Relaxed structures from a DFT study of C on B's site next to a vacancy of B in BN (F-43m)

They can include metastable forms and reference structures, such as a clean host or a free molecule. Learned potentials proposed many of the starting structures, and made any amorphous part.

A periodic cell (B126CN128, net moment 2 μB), relaxed in r2SCAN:
255
Lattice="-7.2192 7.2192 7.2192 7.2192 -7.2192 7.2192 7.2192 7.2192 -7.2192" pbc="T T T"
B 7.22 7.214 -7.214
N 8.121 6.31 -6.31
B 7.22 5.402 -5.4
B 5.416 7.216 -5.413
N 8.121 4.492 -4.489
N 6.317 6.313 -4.508
N 4.511 8.12 -4.512
B 10.81 3.609 -3.586
B 5.417 5.411 -3.609
B 9.023 5.396 -3.586
B 7.221 7.215 -3.606
N 6.316 4.507 -2.704
N 4.511 6.316 -2.708
B 10.819 1.82 -1.806
B 5.417 3.614 -1.826
B 3.611 5.414 -1.808
B 7.234 5.405 -1.806
B 1.805 7.22 -1.805
B 5.412 7.221 -1.804
B 3.607 9.025 -1.803
B 1.804 10.829 -1.803
N 0.902 0.9 -0.9
N 2.707 2.706 -0.904
N 6.35 2.678 -0.946
N 4.52 4.503 -0.905
N 2.709 6.315 -0.903
N 6.309 6.325 -0.899
N 0.902 8.121 -0.902
N 4.509 8.124 -0.901
N 2.705 9.926 -0.9
N 0.902 11.73 -0.9
N 10.013 2.649 -0.822
N 8.063 4.6 -0.822
B 3.605 -0.003 0.003
B 10.829 0.003 -0.002
B 1.804 1.804 0
B 5.417 1.789 -0.008
B 9.027 1.843 -0.019
B 0 3.609 0
B 3.612 3.608 -0.005
B 7.256 3.613 -0.019
B 1.805 5.411 -0.003
B 5.416 5.415 -0.002
B 3.608 7.22 0.002
B 1.802 9.024 0.004
B 5.409 9.025 0.005
B -0.001 10.827 0.004
B 3.604 10.827 0.007
B 1.803 12.629 0.007
N 4.511 -0.902 0.902
N 11.73 -0.903 0.902
N -0.9 0.899 0.906
N 2.707 0.902 0.901
N 6.317 0.904 0.896
N 9.92 0.9 0.898
N 0.903 2.706 0.903
N 4.523 2.705 0.889
N 8.126 2.712 0.896
N -0.901 4.513 0.905
N 2.71 4.509 0.899
N 6.313 4.506 0.898
N 0.903 6.311 0.898
N 4.511 6.316 0.902
N 2.704 8.121 0.905
N 0.899 9.924 0.906
N 4.505 9.927 0.91
N -0.904 11.729 0.905
N 2.704 11.728 0.909
B 3.607 -1.807 1.809
B 7.216 -1.801 1.8
B 10.827 -1.803 1.804
B 1.804 -0.003 1.808
B 5.412 -0.001 1.805
B 9.021 0.004 1.801
B 0.002 1.802 1.807
B 3.613 1.802 1.8
B 7.223 1.809 1.801
B 10.831 1.807 1.804
B -1.8 3.61 1.809
B 1.807 3.607 1.802
B 5.418 3.607 1.801
B 9.03 3.616 1.802
B 0.002 5.412 1.803
B 3.61 5.413 1.804
B 7.221 5.417 1.804
B 1.801 7.214 1.801
B 5.411 7.221 1.807
B -0.007 9.018 1.803
B 3.596 9.026 1.819
B 1.799 10.824 1.823
N 8.12 -2.703 2.703
N 11.728 -2.706 2.706
N 2.709 -0.897 2.703
N 6.319 -0.899 2.703
N 9.923 -0.9 2.704
N 0.903 0.901 2.709
N 4.515 0.905 2.703
N 8.122 0.906 2.703
N -0.899 2.706 2.711
N 2.711 2.706 2.703
N 6.32 2.708 2.703
N 9.927 2.709 2.706
N -2.706 4.513 2.71
N 0.904 4.51 2.706
N 4.514 4.51 2.704
N 8.122 4.513 2.706
N -0.905 6.317 2.711
N 2.707 6.314 2.706
N 6.315 6.317 2.707
N -2.707 8.119 2.711
N 0.897 8.101 2.694
N 4.508 8.123 2.711
N -0.923 9.922 2.694
N 2.687 9.926 2.73
B 7.216 -3.607 3.609
B 10.824 -3.606 3.605
B 5.414 -1.802 3.609
B 9.022 -1.802 3.607
B 3.611 0 3.609
B 7.22 0.003 3.608
B 10.828 0 3.609
B -1.804 1.804 3.611
B 1.806 1.802 3.609
B 5.417 1.806 3.608
B 9.025 1.807 3.609
B -3.609 3.61 3.61
B 0.002 3.607 3.611
B 3.612 3.608 3.607
B 7.221 3.611 3.609
B -1.806 5.412 3.611
B 1.808 5.411 3.605
B 5.414 5.414 3.609
B 0.009 7.211 3.599
B 3.606 7.222 3.611
B -1.814 9.034 3.599
B 1.767 9.023 3.64
B 5.41 9.027 3.614
B -0.001 10.792 3.64
N 4.51 -4.511 4.516
N 8.12 -4.511 4.512
N 6.316 -2.706 4.511
N 9.925 -2.706 4.51
N 2.792 -2.622 4.457
N 0.903 -0.903 4.516
N 4.526 -0.887 4.51
N 8.121 -0.901 4.51
N -0.903 0.902 4.513
N 2.708 0.903 4.511
N 6.321 0.907 4.51
N 9.926 0.903 4.511
N -2.708 2.707 4.513
N 0.903 2.707 4.512
N 4.513 2.707 4.51
N 8.123 2.709 4.511
N -4.512 4.512 4.513
N -0.903 4.511 4.513
N 2.708 4.511 4.51
N 6.317 4.512 4.511
N -2.707 6.317 4.514
N 0.902 6.315 4.508
N 4.511 6.317 4.512
N -4.513 8.122 4.513
N -0.905 8.12 4.535
N 2.702 8.122 4.515
N 0.792 9.817 4.493
N -2.71 9.926 4.508
B 7.217 -5.415 5.416
B 5.41 -3.608 5.417
B 9.022 -3.609 5.413
B 3.607 -1.807 5.417
B 7.218 -1.804 5.413
B 1.806 -0.003 5.417
B 5.418 0.004 5.414
B -0.001 1.803 5.416
B 3.609 1.804 5.413
B 7.221 1.807 5.415
B -1.807 3.608 5.417
B 1.805 3.608 5.413
B 5.414 3.61 5.414
B -3.612 5.412 5.418
B 0 5.411 5.413
B 3.608 5.416 5.411
B 7.22 5.413 5.416
B -5.417 7.218 5.417
B -1.815 7.209 5.425
B 1.808 7.223 5.394
B 5.416 7.217 5.415
B -3.614 9.024 5.412
C 0.017 9.042 5.364
N 6.317 -4.513 6.319
N 4.517 -2.704 6.32
N 8.122 -2.708 6.315
N 2.71 -0.897 6.32
N 6.318 -0.901 6.316
N 0.901 0.903 6.319
N 4.512 0.905 6.316
N -0.905 2.707 6.319
N 2.705 2.708 6.315
N 6.316 2.708 6.317
N -2.71 4.511 6.32
N 0.901 4.513 6.315
N 4.509 4.514 6.316
N -4.514 6.315 6.32
N -0.906 6.315 6.316
N 2.698 6.325 6.314
N 6.318 6.314 6.319
N -2.709 8.119 6.316
N 4.52 8.114 6.32
N 0.873 8.156 6.273
B 5.417 -5.416 7.223
B 3.61 -3.603 7.215
B 1.811 -1.804 7.215
B 5.415 -1.805 7.218
B -0.002 0.004 7.223
B 3.609 0.001 7.218
B 7.218 -0.002 7.217
B 1.803 1.805 7.219
B 5.412 1.805 7.217
B -0.002 3.609 7.219
B 3.606 3.61 7.216
B -1.809 5.41 7.222
B 1.802 5.418 7.214
B 5.415 5.413 7.221
B -0.016 7.223 7.211
N 4.525 -4.513 8.135
N 2.711 -2.703 8.124
N 0.901 -0.888 8.135
N 4.513 -0.901 8.123
N -0.906 0.906 8.125
N 2.707 0.905 8.124
N 6.313 0.899 8.118
N 0.9 2.709 8.122
N 4.505 2.708 8.117
N -0.903 4.513 8.12
N 2.703 4.516 8.119
N 0.899 6.329 8.108
B 3.61 -1.804 9.024
B 1.805 0.005 9.029
B 5.413 -0.001 9.022
B -0.003 1.807 9.027
B 3.607 1.807 9.022
B -1.808 3.609 9.027
B 1.802 3.612 9.022
B 5.408 3.606 9.02
N 2.708 -0.9 9.929
N 0.901 0.906 9.93
N -0.904 2.709 9.928
N 2.705 2.709 9.926
N -2.702 4.515 9.922
B 1.805 -1.804 10.829
B -0.001 0.001 10.83
B 3.607 0 10.83
B 1.802 1.807 10.83
N 0.902 -0.903 11.732
N -0.903 0.902 11.732

A periodic cell (B126CN128, charge -1, net moment 1 μB), relaxed in r2SCAN:
255
Lattice="-7.2192 7.2192 7.2192 7.2192 -7.2192 7.2192 7.2192 7.2192 -7.2192" pbc="T T T"
N 8.114 4.506 -4.493
N 6.312 6.315 -4.517
B 5.41 5.414 -3.613
N 4.51 2.705 -2.705
N 11.722 2.714 -2.71
N 2.707 4.509 -2.705
N 6.314 4.509 -2.71
N 4.512 6.316 -2.71
N 6.323 8.114 -2.71
B 3.608 1.8 -1.796
B 7.216 1.803 -1.803
B 10.827 1.811 -1.811
B 1.806 3.602 -1.798
B 5.411 3.607 -1.803
B 9.014 3.62 -1.818
B 3.608 5.413 -1.805
B 7.229 5.405 -1.818
B 5.419 7.218 -1.811
B 3.609 9.021 -1.808
N 0.902 0.897 -0.898
N 4.508 0.9 -0.894
N 8.121 0.905 -0.904
N 11.727 0.905 -0.906
N 2.709 2.699 -0.893
N 6.317 2.709 -0.904
N 9.925 2.72 -0.918
N 0.91 4.505 -0.896
N 4.513 4.512 -0.904
N 8.125 4.517 -0.913
N 2.708 6.315 -0.903
N 6.328 6.316 -0.918
N 0.903 8.12 -0.902
N 4.514 8.119 -0.906
N 2.706 9.92 -0.908
B 3.603 -0.005 0.024
B 7.215 0.002 0.005
B 10.825 0.003 -0.003
B 1.807 1.79 0.019
B 5.413 1.804 0.007
B 9.023 1.812 -0.007
B 0.004 3.604 0.005
B 3.61 3.607 0.005
B 7.221 3.613 -0.003
B 1.807 5.41 0.004
B 5.42 5.414 -0.007
B 0.001 7.211 0.001
B 3.611 7.217 -0.003
B 1.803 9.019 -0.004
B 3.603 10.823 -0.002
B 1.796 12.626 0.001
N 4.491 -0.903 0.928
N 8.119 -0.899 0.905
N 11.727 -0.901 0.901
N 2.706 0.883 0.928
N 6.323 0.906 0.898
N 9.925 0.908 0.897
N 13.532 0.901 0.902
N 0.904 2.701 0.909
N 4.515 2.715 0.898
N 8.125 2.713 0.896
N 11.729 2.706 0.902
N -0.9 4.507 0.906
N 2.71 4.511 0.905
N 6.322 4.517 0.896
N 0.908 6.314 0.909
N 4.516 6.317 0.897
N 2.707 8.119 0.901
N 6.315 8.121 0.902
N 0.896 9.924 0.904
N 4.509 9.923 0.902
N 2.699 11.708 0.888
N 0.878 13.529 0.888
B 3.573 -1.806 1.844
B 7.211 -1.799 1.815
B 10.823 -1.803 1.805
B 1.803 -0.035 1.844
B 5.395 -0.003 1.837
B 9.02 0.004 1.804
B 12.629 0.002 1.801
B 0.005 1.799 1.812
B 3.606 1.787 1.837
B 7.219 1.809 1.804
B 10.828 1.808 1.802
B -1.804 3.608 1.805
B 1.809 3.602 1.815
B 5.417 3.611 1.804
B 9.027 3.617 1.799
B 0.001 5.411 1.807
B 3.612 5.411 1.804
B 7.225 5.419 1.799
B 1.806 7.215 1.805
B 5.416 7.22 1.802
B -0.006 9.018 1.801
B 3.61 9.021 1.8
B 1.81 10.819 1.793
B -0.011 12.64 1.793
N 4.598 0.99 2.646
N 4.506 -2.711 2.711
N 8.121 -2.708 2.711
N 11.728 -2.708 2.707
N 2.591 -1.018 2.679
N 6.319 -0.902 2.713
N 9.925 -0.9 2.708
N 0.897 0.898 2.711
N 8.123 0.906 2.705
N 11.729 0.902 2.706
N -0.905 2.707 2.709
N 2.706 2.711 2.713
N 6.332 2.724 2.703
N 9.927 2.71 2.704
N 0.901 4.513 2.711
N 4.514 4.515 2.705
N 8.127 4.518 2.703
N -0.904 6.317 2.708
N 2.708 6.316 2.708
N 6.319 6.318 2.704
N -2.709 8.121 2.708
N 0.9 8.12 2.707
N 4.511 8.121 2.706
N -0.905 9.925 2.707
N 2.704 9.922 2.702
B 7.222 -3.613 3.618
B 10.825 -3.612 3.611
C 1.827 -1.781 3.561
B 5.4 -1.784 3.641
B 9.02 -1.805 3.612
B 0.007 0.004 3.589
B 7.211 0.001 3.612
B 10.826 0 3.608
B -1.802 1.804 3.608
B 1.824 1.792 3.64
B 5.406 1.798 3.616
B 9.022 1.806 3.607
B -3.609 3.611 3.608
B -0.005 3.614 3.618
B 3.61 3.603 3.612
B 7.222 3.614 3.606
B -1.809 5.417 3.612
B 1.804 5.411 3.612
B 5.414 5.413 3.607
B -3.611 7.219 3.611
B -0.003 7.217 3.611
B 3.609 7.218 3.608
B -1.809 9.021 3.611
B 1.803 9.021 3.606
B -0.011 10.819 3.616
N 2.679 -2.673 4.464
N 6.34 -2.73 4.517
N 0.936 -0.93 4.464
N 8.123 -0.904 4.514
N 6.322 0.904 4.511
N 9.926 0.901 4.51
N -2.707 2.706 4.512
N 0.878 2.731 4.517
N 4.512 2.714 4.511
N 8.123 2.708 4.509
N -4.513 4.512 4.512
N -0.912 4.52 4.515
N 2.704 4.515 4.514
N 6.317 4.514 4.509
N -2.711 6.318 4.515
N 0.898 6.318 4.515
N 4.51 6.318 4.51
N -4.512 8.119 4.515
N -0.906 8.121 4.515
N 2.705 8.122 4.509
N 0.898 9.925 4.51
N 4.604 -0.966 4.567
N 2.643 0.996 4.567
B 7.222 -5.417 5.419
B 5.419 -3.605 5.415
B 7.22 -1.811 5.421
B 3.645 -1.746 5.373
B 1.863 0.037 5.373
B 5.396 -0.024 5.386
B 9.021 -0.002 5.414
B 0.003 1.811 5.415
B 3.585 1.787 5.386
B 7.213 1.798 5.409
B -1.809 3.613 5.419
B 1.797 3.611 5.421
B 5.407 3.604 5.409
B 9.021 3.606 5.411
B -3.614 5.415 5.42
B -0.008 5.417 5.422
B 3.606 5.413 5.414
B 7.215 5.412 5.411
B -5.415 7.216 5.42
B -1.811 7.219 5.423
B 1.802 7.219 5.414
B 5.41 7.219 5.411
N 6.319 -4.518 6.32
N 4.51 -2.719 6.318
N 2.718 -0.89 6.301
N 6.338 -0.908 6.335
N 0.89 0.901 6.318
N 4.509 0.901 6.311
N -0.909 2.71 6.32
N 2.701 2.73 6.335
N 6.314 2.705 6.314
N -2.713 4.513 6.321
N 0.894 4.521 6.324
N 4.509 4.514 6.318
N 8.115 4.507 6.311
N -4.516 6.313 6.322
N -0.912 6.32 6.326
N 2.704 6.319 6.317
N 6.309 6.316 6.311
B 5.415 -5.414 7.22
B 3.615 -3.602 7.211
B 1.818 -1.79 7.202
B 5.419 -1.806 7.213
B 0.006 0.006 7.211
B 3.615 0.007 7.203
B -1.806 1.806 7.22
B 1.803 1.81 7.213
B 5.405 1.796 7.206
B -0.007 3.614 7.225
B 3.6 3.612 7.22
B 7.213 3.604 7.213
B -1.82 5.418 7.238
B 1.799 5.418 7.223
B 5.409 5.414 7.215
B 7.213 7.213 7.217
N 2.709 -2.702 8.114
N 0.907 -0.899 8.114
N 4.514 -0.902 8.119
N 2.706 0.905 8.119
N 6.315 0.9 8.121
N 0.896 2.71 8.125
N 4.509 2.707 8.121
N -0.909 4.515 8.129
N 2.704 4.519 8.128
N 6.313 4.507 8.123
B 3.612 -1.801 9.018
B 1.808 0.004 9.018
B 5.413 -0.002 9.02
B -0.003 1.807 9.024
B 3.607 1.804 9.02
B -1.812 3.616 9.031
B 1.8 3.612 9.026
B 5.408 3.605 9.021
N 4.511 -2.706 9.926
N 2.708 -0.9 9.925
N 0.902 0.902 9.926
N -0.904 2.706 9.928
N 2.706 2.706 9.928
B 1.807 -1.802 10.827
B 0 0.001 10.827
B -1.807 1.809 10.827
B 1.806 1.802 10.831
B -3.607 3.618 10.808
N 0.902 -0.902 11.731
N -0.905 0.904 11.731
N 0.909 2.698 11.735

A periodic cell (B126CN128, charge -2), relaxed in r2SCAN:
255
Lattice="-7.2192 7.2192 7.2192 7.2192 -7.2192 7.2192 7.2192 7.2192 -7.2192" pbc="T T T"
N 4.514 4.516 -4.514
N 8.141 4.511 -4.498
N 6.305 6.306 -4.518
N 4.51 8.142 -4.498
B 5.407 5.408 -3.626
B 9.017 5.404 -3.614
B 7.2 7.202 -3.626
B 5.403 9.019 -3.614
N 4.514 2.707 -2.707
N 8.129 2.7 -2.699
N 2.706 4.515 -2.707
N 6.317 4.508 -2.706
N 4.506 6.318 -2.706
N 8.115 6.311 -2.712
N 2.699 8.13 -2.699
N 6.31 8.116 -2.712
B 3.615 1.81 -1.81
B 7.225 1.799 -1.8
B 1.809 3.616 -1.81
B 5.416 3.609 -1.809
B 9.027 3.604 -1.802
B 3.608 5.417 -1.809
B 7.214 5.409 -1.811
B 5.408 7.216 -1.811
B 3.603 9.028 -1.802
N 0.91 0.911 -0.887
N 4.513 0.903 -0.903
N 8.122 0.9 -0.896
N 11.737 0.903 -0.898
N 2.708 2.71 -0.904
N 6.317 2.707 -0.9
N 9.928 2.706 -0.898
N 0.902 4.514 -0.903
N 4.511 4.512 -0.902
N 8.121 4.511 -0.902
N 2.705 6.318 -0.9
N 6.312 6.314 -0.903
N 0.899 8.123 -0.896
N 4.51 8.122 -0.902
N 2.705 9.929 -0.898
N 0.902 11.738 -0.898
B 7.224 -0.001 0.005
B 10.855 -0.038 0.04
B 1.812 1.813 0.003
B 5.416 1.806 0.002
B 9.021 1.805 0.013
B 12.629 1.791 -0.021
B 3.612 3.613 0.001
B 7.216 3.612 0.004
B 10.83 3.603 -0.001
B 1.805 5.417 0.002
B 5.413 5.414 0.001
B 9.023 5.414 -0.002
B -0.002 7.225 0.005
B 3.611 7.217 0.004
B 7.216 7.217 -0.004
B 1.804 9.022 0.013
B 5.412 9.024 -0.002
B 3.602 10.831 -0.001
B -0.039 10.856 0.04
B 1.79 12.63 -0.021
N 8.117 -0.9 0.907
N 2.706 0.904 0.897
N 6.314 0.905 0.905
N 9.9 0.927 0.911
N 13.562 0.868 0.855
N 0.902 2.707 0.897
N 4.511 2.709 0.903
N 8.112 2.717 0.907
N 11.737 2.699 0.901
N 2.707 4.512 0.903
N 6.314 4.515 0.905
N 0.904 6.315 0.905
N 4.514 6.315 0.905
N -0.901 8.118 0.907
N 2.716 8.113 0.907
N 0.926 9.901 0.911
N 2.698 11.738 0.901
N 0.867 13.563 0.855
N 11.649 -0.829 0.976
N -0.83 11.65 0.976
B 7.223 -1.801 1.804
B 12.586 -0.061 1.771
B 1.789 0.006 1.789
B 5.411 0 1.803
B 9.023 0.007 1.814
B 0.005 1.79 1.789
B 3.607 1.804 1.804
B 7.213 1.814 1.815
B 10.82 1.798 1.809
B 1.803 3.609 1.804
B 5.412 3.615 1.815
B 9.018 3.613 1.811
B -0.001 5.412 1.803
B 3.614 5.413 1.815
B 7.218 5.419 1.81
B -1.802 7.224 1.804
B 1.813 7.214 1.815
B 5.418 7.219 1.81
B 0.006 9.024 1.814
B 3.612 9.019 1.811
B 1.797 10.821 1.809
B -0.062 12.587 1.771
N 4.508 -2.705 2.704
N 8.12 -2.703 2.707
N 2.693 -0.905 2.691
N 6.312 -0.9 2.708
N 9.899 -0.894 2.732
N 0.894 0.895 2.694
N 4.507 0.896 2.699
N 8.109 0.912 2.717
N -0.906 2.694 2.691
N 2.699 2.701 2.698
N 6.311 2.715 2.714
N 9.92 2.716 2.713
N 0.895 4.508 2.698
N 4.512 4.513 2.712
N 8.119 4.519 2.711
N -0.901 6.314 2.708
N 2.714 6.312 2.714
N 6.321 6.322 2.708
N -2.705 8.121 2.707
N 0.911 8.11 2.717
N 4.518 8.12 2.711
N -0.895 9.9 2.732
N 2.715 9.921 2.713
B 7.222 -3.603 3.603
B 5.41 -1.802 3.606
B 9.021 -1.792 3.61
B 3.599 -0.001 3.6
B 7.212 0.009 3.617
B 10.819 0.003 3.605
B 1.797 1.798 3.603
B 5.401 1.808 3.613
B 9.013 1.814 3.619
B -0.002 3.6 3.6
B 3.604 3.605 3.617
B 7.207 3.628 3.632
B 10.824 3.611 3.612
B -1.803 5.411 3.606
B 1.807 5.402 3.613
B 5.418 5.419 3.635
B 0.007 7.213 3.617
B 3.627 7.208 3.632
B -1.793 9.022 3.61
B 1.813 9.014 3.619
B 0.002 10.82 3.605
B 3.61 10.825 3.612
N 4.514 -4.511 4.512
N 8.127 -4.508 4.511
N 2.711 -2.708 4.515
N 6.315 -2.704 4.51
N 4.505 -0.903 4.507
N 8.111 -0.898 4.521
N 2.696 0.892 4.501
N 6.309 0.905 4.515
N -2.709 2.712 4.515
N 0.891 2.697 4.501
N 4.503 2.685 4.49
N 8.113 2.716 4.521
N -4.512 4.516 4.512
N -0.904 4.506 4.507
N 2.684 4.504 4.49
N 6.314 4.533 4.531
N -2.705 6.316 4.51
N 0.904 6.31 4.515
N 4.532 6.315 4.531
N -4.509 8.129 4.51
N -0.899 8.112 4.521
N 2.715 8.115 4.521
B 5.413 -3.608 5.41
B 3.607 -1.806 5.413
B 7.215 -1.798 5.415
B 1.796 -0.005 5.406
B 5.407 0.007 5.415
B 9.017 0.007 5.419
B -0.006 1.797 5.406
B 3.601 1.809 5.408
B 7.203 1.821 5.431
B -1.807 3.608 5.413
B 1.808 3.602 5.408
B 9.01 3.618 5.425
B -3.609 5.414 5.41
B 0.006 5.408 5.415
B -1.8 7.216 5.415
B 1.82 7.204 5.431
B 3.617 9.011 5.425
B 5.376 3.646 5.458
B 3.645 5.377 5.458
B 7.209 5.446 5.454
B 5.444 7.21 5.454
N 4.436 4.437 6.244
N 6.318 -4.508 6.31
N 4.512 -2.707 6.316
N 2.704 -0.904 6.314
N 6.312 -0.902 6.318
N 0.892 0.893 6.311
N 4.506 0.9 6.313
N -0.905 2.705 6.314
N 2.681 2.682 6.306
N 6.309 2.708 6.326
N -2.708 4.513 6.316
N 0.899 4.508 6.313
N -4.51 6.32 6.31
N -0.903 6.314 6.318
N 2.707 6.311 6.326
N 6.433 6.434 6.286
B 7.218 -3.608 7.214
B 5.413 -1.803 7.217
B 3.609 0.006 7.214
B 1.804 1.805 7.205
B 5.412 1.823 7.221
B 0.004 3.61 7.214
B 3.644 3.645 7.185
B -1.804 5.414 7.217
B 1.821 5.413 7.221
B -3.609 7.219 7.214
C 7.188 7.189 7.172
N 2.708 -2.708 8.122
N 6.315 -2.709 8.117
N 0.903 -0.902 8.12
N 4.513 -0.903 8.119
N -0.903 0.904 8.12
N 2.707 0.903 8.116
N -2.71 2.709 8.122
N 0.901 2.709 8.116
N 4.515 2.707 8.116
N -0.904 4.514 8.119
N 2.705 4.517 8.116
N -2.71 6.316 8.117
B 5.413 -3.617 9.017
B 3.612 -1.804 9.02
B 1.81 0.006 9.017
B 0.005 1.812 9.017
B 3.622 1.82 9.009
B -1.805 3.613 9.02
B 1.819 3.623 9.009
B 5.444 3.64 8.988
B -3.619 5.414 9.018
B 3.639 5.445 8.988
N 4.513 -2.71 9.923
N 2.714 -0.9 9.919
N 0.909 0.91 9.918
N -0.902 2.715 9.919
N 2.712 2.713 9.921
B 1.807 -1.797 10.826
B 0.007 0.008 10.827
B 3.615 0.004 10.822
B -1.798 1.808 10.826
B 1.813 1.814 10.818
B 3.621 3.622 10.812
N 0.924 -0.894 11.714
N -0.895 0.926 11.714
B 1.811 -0.005 12.62
B -0.007 1.813 12.62
